Relaxed structures: P-4m2 Ga2AsP(001) [zincblende (100)] on I41/amd TiO2(112)

2 cells of Ga2AsP(001) on 1 of TiO2(112), with [110] along [1-10]; the film is strained by −1.3% and −3.2% in the plane and +2.2% along its normal. The learned potential PET-MAD placed the film on the substrate, for up to three pairs of terminations. DFT then relaxed up to 6 Å on each side of the interface, with the rest of the substrate held and the rest of the film rigid, and the same atoms of each slab alone.

The strained slab of P-4m2 Ga2AsP(001) [zincblende (100)] alone (8 As, 16 Ga and 8 P atoms), relaxed in r2SCAN+rVV10:
32
Lattice="5.3533 0 0 0 5.4594 0 0 0 33.6" pbc="T T F"
Ga 1.897 0.802 6.569
P 0.371 2.349 6.762
P 3.426 4.716 6.761
Ga 4.575 0.802 8.221
Ga 1.9 3.532 8.21
As 3.235 2.168 9.699
As 0.564 4.895 9.699
Ga 1.9 0.801 11.162
Ga 4.577 3.531 11.16
P 0.562 2.165 12.526
P 3.238 4.895 12.526
Ga 4.577 0.8 13.897
Ga 1.9 3.53 13.897
As 3.238 2.165 15.368
As 0.562 4.895 15.368
Ga 1.9 0.8 16.838
Ga 4.577 3.53 16.838
P 0.562 2.165 18.209
P 3.238 4.895 18.209
Ga 4.577 0.8 19.58
Ga 1.9 3.53 19.58
As 3.238 2.165 21.051
As 0.562 4.895 21.051
Ga 1.9 0.8 22.521
Ga 4.577 3.53 22.521
P 0.553 2.171 23.881
P 3.247 4.89 23.881
Ga 4.575 0.803 25.284
Ga 1.9 3.531 25.276
As 2.984 1.92 26.832
As 0.817 5.144 26.833
Ga 4.578 3.532 26.968

The interface (8 As, 16 Ga, 32 O, 8 P and 16 Ti atoms), relaxed in r2SCAN+rVV10:
80
Lattice="5.3533 0 0 0 5.4594 0 0 0 53.76" pbc="T T F"
O 5.276 2.22 6.604
O 4.09 4.95 6.605
Ti 4.228 1.005 7.591
Ti 5.136 3.733 7.59
O 0.067 0.151 8.584
O 3.947 2.88 8.585
O 2.679 0.786 8.845
O 1.334 3.515 8.847
Ti 2.595 2.453 9.873
Ti 1.419 5.182 9.869
O 1.326 1.464 10.838
O 2.688 4.193 10.84
O 3.99 2.121 11.223
O 0.023 4.851 11.222
Ti 0 1.102 12.184
Ti 4.015 3.832 12.184
O 4.015 0.102 13.157
O 0 2.831 13.157
O 1.338 0.79 13.544
O 2.677 3.52 13.544
Ti 1.338 2.519 14.517
Ti 2.677 5.249 14.517
O 2.677 1.519 15.49
O 1.338 4.249 15.49
O 0 2.208 15.877
O 4.015 4.937 15.877
Ti 4.015 1.207 16.85
Ti 0 3.937 16.85
O 0 0.207 17.823
O 4.015 2.937 17.823
O 2.677 0.895 18.21
O 1.338 3.625 18.21
Ti 2.677 2.625 19.183
Ti 1.338 5.354 19.183
O 1.289 1.626 20.131
O 2.695 4.348 20.177
O 3.99 2.27 20.571
O 0.011 4.992 20.559
Ti 5.311 1.286 21.484
Ti 4.056 4.019 21.501
O 4.095 0.204 22.59
O 5.294 2.934 22.597
O 1.407 0.953 22.701
O 2.679 3.635 22.829
Ti 2.516 0.045 23.709
Ti 1.413 2.857 23.828
O 1.29 4.434 24.694
O 2.529 1.579 24.831
Ga 1.972 0.889 26.572
As 0.233 2.359 27.1
As 3.481 4.635 27.1
Ga 4.55 0.759 28.633
Ga 1.866 3.507 28.566
P 3.178 2.124 29.988
P 0.561 4.87 29.997
Ga 4.544 3.495 31.324
Ga 1.873 0.77 31.359
As 0.532 2.133 32.817
As 3.208 4.862 32.817
Ga 4.547 0.768 34.287
Ga 1.87 3.498 34.287
P 3.208 2.133 35.658
P 0.532 4.862 35.658
Ga 1.87 0.768 37.029
Ga 4.547 3.498 37.029
As 0.532 2.133 38.5
As 3.208 4.862 38.5
Ga 4.547 0.768 39.97
Ga 1.87 3.498 39.97
P 3.208 2.133 41.341
P 0.532 4.862 41.341
Ga 1.87 0.768 42.712
Ga 4.547 3.498 42.712
As 0.532 2.137 44.168
As 3.218 4.866 44.169
Ga 4.551 0.772 45.666
Ga 1.874 3.503 45.656
P 3.024 1.955 47.114
P 0.726 5.051 47.114
Ga 4.553 3.503 47.241

The strained slab of P-4m2 Ga2AsP(001) [zincblende (100)] alone (8 As, 16 Ga and 8 P atoms), relaxed in r2SCAN+rVV10:
32
Lattice="5.3533 0 0 0 5.4594 0 0 0 33.6" pbc="T T F"
Ga 1.88 0.78 6.589
As 0.291 2.391 6.768
As 3.473 4.631 6.767
Ga 4.559 0.78 8.334
Ga 1.883 3.51 8.326
P 3.212 2.139 9.713
P 0.554 4.881 9.713
Ga 1.884 0.779 11.084
Ga 4.561 3.509 11.07
As 0.546 2.143 12.54
As 3.223 4.873 12.54
Ga 4.561 0.778 14.01
Ga 1.884 3.508 14.01
P 3.223 2.143 15.381
P 0.546 4.873 15.381
Ga 1.884 0.778 16.752
Ga 4.561 3.508 16.752
As 0.546 2.143 18.223
As 3.223 4.873 18.223
Ga 4.561 0.778 19.693
Ga 1.884 3.508 19.693
P 3.223 2.143 21.064
P 0.546 4.873 21.064
Ga 1.884 0.778 22.435
Ga 4.561 3.508 22.435
As 0.546 2.148 23.891
As 3.232 4.877 23.892
Ga 4.565 0.782 25.389
Ga 1.888 3.513 25.379
P 3.038 1.966 26.837
P 0.74 5.061 26.837
Ga 4.567 3.513 26.964
